Relaxed surfaces of Ta3Mo4 (I4/mmm)

Miller indices refer to the conventional cell with roughly a = 3.2 Å, c = 22.6 Å. A slab's termination, or an adsorbate's site, needn't be the most stable one. Unless it was free, the lattice is the bulk crystal's, which may come from another functional.

A (110) slab with CO added as an adsorbate (CMo32OTa24), relaxed in RPBE with the first 28 atoms held:
58
Lattice="9.1362 0 0 -2.2841 11.3706 0 0 0 21.7522" pbc="T T F"
Mo 2.284 1.649 6.214
Mo 6.852 1.649 6.214
Mo 0 9.721 6.214
Mo 4.568 9.721 6.214
Ta 0 0 6.287
Ta 4.568 0 6.287
Ta 0 3.227 6.285
Ta 4.568 3.227 6.285
Mo 2.284 4.955 6.313
Mo 6.853 4.955 6.313
Mo 0 6.416 6.313
Mo 4.568 6.416 6.313
Ta 2.284 8.144 6.285
Ta 6.852 8.144 6.285
Ta 2.284 0 8.46
Ta 6.852 0 8.46
Mo 0 1.638 8.478
Mo 4.568 1.638 8.478
Ta 2.284 3.237 8.472
Ta 6.852 3.237 8.472
Mo 0 4.923 8.482
Mo 4.568 4.923 8.482
Mo 2.284 6.448 8.482
Mo 6.852 6.448 8.482
Ta 0 8.134 8.472
Ta 4.568 8.134 8.472
Mo 2.284 9.733 8.478
Mo 6.852 9.733 8.478
Ta 9.127 0.012 10.798
Mo 2.282 1.646 10.764
Mo 6.848 1.642 10.767
Ta -0.002 3.241 10.779
Ta 4.571 3.233 10.773
Mo 2.289 4.919 10.765
Mo 6.844 4.923 10.768
Mo 0.002 6.441 10.756
Mo 4.563 6.45 10.758
Ta 2.283 8.136 10.787
Ta 6.846 8.127 10.788
Mo -0.006 9.729 10.8
Mo 4.574 9.735 10.8
Ta 2.284 11.368 10.8
Mo 4.561 4.941 12.935
Mo 0.005 4.97 12.919
Mo 2.315 6.396 12.941
Mo 6.816 6.41 12.926
Ta 6.813 0.018 12.984
Ta 2.287 0.069 12.983
Mo -0.024 1.655 13.024
Mo 4.599 1.671 13.032
Ta 2.28 3.21 12.964
Ta 6.853 3.245 12.966
Ta 0.012 8.082 12.984
Ta 4.522 8.128 12.986
Mo 2.302 9.716 13.06
Mo 6.812 9.734 13.129
C -0.791 9.731 14.349
O 0.496 9.696 14.644

A (110) slab with CO added as an adsorbate (CMo32OTa24), relaxed in RPBE with the first 28 atoms held:
58
Lattice="9.1362 0 0 -2.2841 11.3706 0 0 0 21.7522" pbc="T T F"
Mo 2.284 1.649 6.214
Mo 6.852 1.649 6.214
Mo 0 9.721 6.214
Mo 4.568 9.721 6.214
Ta 0 0 6.287
Ta 4.568 0 6.287
Ta 0 3.227 6.285
Ta 4.568 3.227 6.285
Mo 2.284 4.955 6.313
Mo 6.853 4.955 6.313
Mo 0 6.416 6.313
Mo 4.568 6.416 6.313
Ta 2.284 8.144 6.285
Ta 6.852 8.144 6.285
Ta 2.284 0 8.46
Ta 6.852 0 8.46
Mo 0 1.638 8.478
Mo 4.568 1.638 8.478
Ta 2.284 3.237 8.472
Ta 6.852 3.237 8.472
Mo 0 4.923 8.482
Mo 4.568 4.923 8.482
Mo 2.284 6.448 8.482
Mo 6.852 6.448 8.482
Ta 0 8.134 8.472
Ta 4.568 8.134 8.472
Mo 2.284 9.733 8.478
Mo 6.852 9.733 8.478
Ta -0.003 3.262 10.746
Mo 2.275 1.637 10.802
Mo 6.855 1.644 10.791
Ta 4.563 3.23 10.775
Mo 2.284 4.917 10.768
Mo 6.847 4.924 10.767
Mo 4.568 6.448 10.763
Mo 0.007 6.455 10.771
Ta 2.294 8.131 10.775
Ta 6.846 8.128 10.775
Mo 0.007 9.735 10.796
Mo 4.57 9.732 10.78
Ta -2.283 11.365 10.783
Ta 2.285 11.366 10.804
Mo 0.002 4.902 12.928
Mo 4.572 4.949 12.931
Mo 2.281 6.388 12.939
Mo 6.85 6.413 12.917
Ta 0.037 8.12 12.946
Ta 6.836 0.004 13.002
Mo 4.576 1.625 13.049
Ta 2.296 3.216 12.978
Ta 6.818 3.237 12.986
Ta 4.583 8.132 12.976
Mo -0.011 1.651 13.087
Mo 2.33 9.691 13.054
Mo 6.826 9.732 13.062
Ta 0.075 11.342 13.063
C 0.392 0.196 14.365
O -1.243 10.626 14.957

A (110) slab with CO added as an adsorbate (CMo32OTa24), relaxed in RPBE with the first 28 atoms held:
58
Lattice="9.1362 0 0 -2.2841 11.3706 0 0 0 21.7522" pbc="T T F"
Mo 2.284 1.649 6.214
Mo 6.852 1.649 6.214
Mo 0 9.721 6.214
Mo 4.568 9.721 6.214
Ta 0 0 6.287
Ta 4.568 0 6.287
Ta 0 3.227 6.285
Ta 4.568 3.227 6.285
Mo 2.284 4.955 6.313
Mo 6.853 4.955 6.313
Mo 0 6.416 6.313
Mo 4.568 6.416 6.313
Ta 2.284 8.144 6.285
Ta 6.852 8.144 6.285
Ta 2.284 0 8.46
Ta 6.852 0 8.46
Mo 0 1.638 8.478
Mo 4.568 1.638 8.478
Ta 2.284 3.237 8.472
Ta 6.852 3.237 8.472
Mo 0 4.923 8.482
Mo 4.568 4.923 8.482
Mo 2.284 6.448 8.482
Mo 6.852 6.448 8.482
Ta 0 8.134 8.472
Ta 4.568 8.134 8.472
Mo 2.284 9.733 8.478
Mo 6.852 9.733 8.478
Mo 0.012 6.422 10.744
Ta 4.556 0.001 10.791
Ta 9.128 0.003 10.81
Mo 2.284 1.648 10.771
Mo 6.838 1.644 10.77
Ta -0.004 3.23 10.781
Ta 4.566 3.238 10.769
Mo 2.292 4.921 10.76
Mo 6.844 4.924 10.771
Mo 4.569 6.457 10.761
Ta 2.286 8.138 10.788
Ta 6.859 8.132 10.801
Mo -0.005 9.733 10.783
Mo 4.57 9.738 10.793
Mo 4.56 4.948 12.937
Mo 0.023 4.97 12.905
Mo 2.32 6.406 12.944
Mo 6.819 6.398 12.924
Ta 2.31 0.019 13.025
Ta 6.79 0.028 12.983
Mo -0.051 1.644 13.025
Mo 4.555 1.661 13.035
Ta 2.29 3.219 12.955
Ta 6.85 3.245 12.967
Ta 0.027 8.115 13.019
Ta 4.572 8.165 12.988
Mo 2.3 9.72 13.057
Mo 6.792 9.777 13.103
C -0.469 9.536 14.394
O -1.001 10.579 14.936

A (107) slab with CO added as an adsorbate (CMo32OTa24), relaxed in RPBE with the first 28 atoms held:
58
Lattice="6.4603 0 0 -1.6151 16.0345 0 0 0 21.8515" pbc="T T F"
Ta 0 0.027 6.308
Ta 3.23 0.027 6.308
Mo -0.001 4.55 6.327
Mo 3.229 4.55 6.327
Ta 1.616 6.915 6.323
Ta 4.846 6.915 6.323
Mo 0 9.206 6.26
Mo 3.23 9.206 6.26
Ta 1.615 11.496 6.307
Ta 4.845 11.496 6.307
Mo 0 13.806 6.276
Mo 3.23 13.806 6.276
Mo 1.615 2.374 6.39
Mo 4.845 2.374 6.39
Mo 0 2.289 8.513
Mo 3.23 2.289 8.513
Ta 1.615 4.632 8.544
Ta 4.845 4.632 8.544
Mo 0 6.916 8.516
Mo 3.23 6.916 8.516
Ta 1.615 9.208 8.507
Ta 4.845 9.208 8.507
Mo 0 11.509 8.521
Mo 3.23 11.509 8.521
Ta 1.615 13.788 8.505
Ta 4.845 13.788 8.505
Mo 1.615 0.07 8.554
Mo 4.845 0.07 8.554
Mo -0.001 0.007 10.815
Mo 3.23 0.006 10.814
Ta 4.844 2.334 10.809
Mo 0 4.628 10.846
Mo 3.229 4.627 10.846
Ta 1.615 6.924 10.833
Ta 4.845 6.938 10.822
Mo 0 9.213 10.823
Mo 3.23 9.215 10.823
Ta 1.614 11.487 10.792
Ta 4.846 11.488 10.792
Mo 0.001 13.833 10.845
Mo 3.23 13.82 10.822
Ta 1.614 2.332 10.864
Ta 4.846 0.012 13.016
Ta 4.845 4.738 13.029
Ta 1.617 9.223 13.027
Ta 4.845 9.223 13.031
Mo -0.001 11.557 13.028
Mo 3.233 11.563 13.024
Mo 1.626 13.69 12.97
Mo 4.834 13.687 12.969
Mo -0.046 2.308 13.068
Mo 3.275 2.306 13.068
Ta 1.613 4.689 13.089
Mo 0.009 6.958 13.089
Mo 3.22 6.961 13.092
Ta 0 16.007 13.177
C 1.614 1.677 14.356
O 1.611 2.995 14.623

A (107) slab with CO added as an adsorbate (CMo32OTa24), relaxed in RPBE with the first 28 atoms held:
58
Lattice="6.4603 0 0 -1.6151 16.0345 0 0 0 21.8515" pbc="T T F"
Ta 0 0.027 6.308
Ta 3.23 0.027 6.308
Mo -0.001 4.55 6.327
Mo 3.229 4.55 6.327
Ta 1.616 6.915 6.323
Ta 4.846 6.915 6.323
Mo 0 9.206 6.26
Mo 3.23 9.206 6.26
Ta 1.615 11.496 6.307
Ta 4.845 11.496 6.307
Mo 0 13.806 6.276
Mo 3.23 13.806 6.276
Mo 1.615 2.374 6.39
Mo 4.845 2.374 6.39
Mo 0 2.289 8.513
Mo 3.23 2.289 8.513
Ta 1.615 4.632 8.544
Ta 4.845 4.632 8.544
Mo 0 6.916 8.516
Mo 3.23 6.916 8.516
Ta 1.615 9.208 8.507
Ta 4.845 9.208 8.507
Mo 0 11.509 8.521
Mo 3.23 11.509 8.521
Ta 1.615 13.788 8.505
Ta 4.845 13.788 8.505
Mo 1.615 0.07 8.554
Mo 4.845 0.07 8.554
Mo 0.002 0.015 10.785
Mo 3.23 0.015 10.784
Ta 4.845 2.319 10.832
Mo -0.001 4.6 10.85
Ta 4.845 6.915 10.801
Mo 0.001 9.222 10.849
Mo 3.229 9.223 10.85
Ta 1.614 11.501 10.797
Ta 4.845 11.516 10.786
Mo 0 13.842 10.825
Mo 3.23 13.842 10.823
Ta 1.616 2.33 10.855
Mo 3.231 4.6 10.85
Ta 1.615 6.91 10.859
Ta 4.847 0.037 13.047
Ta 4.847 4.561 13.014
Ta 4.845 9.322 13.006
Mo 0.012 11.615 13.016
Mo 3.217 11.617 13.018
Mo 1.616 13.763 12.962
Mo 4.844 13.768 12.968
Ta 1.612 0.034 13.05
Mo -0.012 2.238 13.084
Mo 3.244 2.241 13.084
Mo -0.065 6.906 13.084
Mo 3.297 6.904 13.084
Ta 1.615 9.274 13.068
Ta 1.616 4.526 13.17
C 1.615 6.254 14.326
O 1.614 7.579 14.581

A (107) slab with CO added as an adsorbate (CMo32OTa24), relaxed in RPBE with the first 28 atoms held:
58
Lattice="6.4603 0 0 -1.6151 16.0345 0 0 0 21.8515" pbc="T T F"
Ta 0 0.027 6.308
Ta 3.23 0.027 6.308
Mo -0.001 4.55 6.327
Mo 3.229 4.55 6.327
Ta 1.616 6.915 6.323
Ta 4.846 6.915 6.323
Mo 0 9.206 6.26
Mo 3.23 9.206 6.26
Ta 1.615 11.496 6.307
Ta 4.845 11.496 6.307
Mo 0 13.806 6.276
Mo 3.23 13.806 6.276
Mo 1.615 2.374 6.39
Mo 4.845 2.374 6.39
Mo 0 2.289 8.513
Mo 3.23 2.289 8.513
Ta 1.615 4.632 8.544
Ta 4.845 4.632 8.544
Mo 0 6.916 8.516
Mo 3.23 6.916 8.516
Ta 1.615 9.208 8.507
Ta 4.845 9.208 8.507
Mo 0 11.509 8.521
Mo 3.23 11.509 8.521
Ta 1.615 13.788 8.505
Ta 4.845 13.788 8.505
Mo 1.615 0.07 8.554
Mo 4.845 0.07 8.554
Mo 0.002 0.026 10.785
Mo 3.229 0.025 10.785
Ta 1.615 2.336 10.833
Ta 4.846 2.334 10.834
Mo 0 4.612 10.825
Mo 3.229 4.602 10.819
Ta 1.616 6.906 10.85
Ta 4.846 6.904 10.85
Mo 3.23 9.209 10.797
Ta 1.618 11.512 10.818
Ta 4.841 11.511 10.817
Mo -0.001 13.846 10.847
Mo 3.23 13.859 10.824
Mo 0.001 9.212 10.851
Ta 4.841 0.07 13.042
Ta 1.601 4.603 13.04
Ta 4.858 4.605 13.045
Ta 1.686 9.203 13.025
Ta 4.775 9.203 13.022
Mo 3.227 11.654 12.994
Mo 1.629 13.822 12.978
Mo 4.829 13.814 12.98
Ta 1.621 0.089 13.051
Mo 0.001 2.311 13.067
Mo 3.231 2.306 13.073
Mo 3.231 6.828 13.078
Mo -0.001 6.879 13.105
Mo -0.001 11.604 13.13
C 0.001 10.059 14.338
O 0.005 8.76 14.627
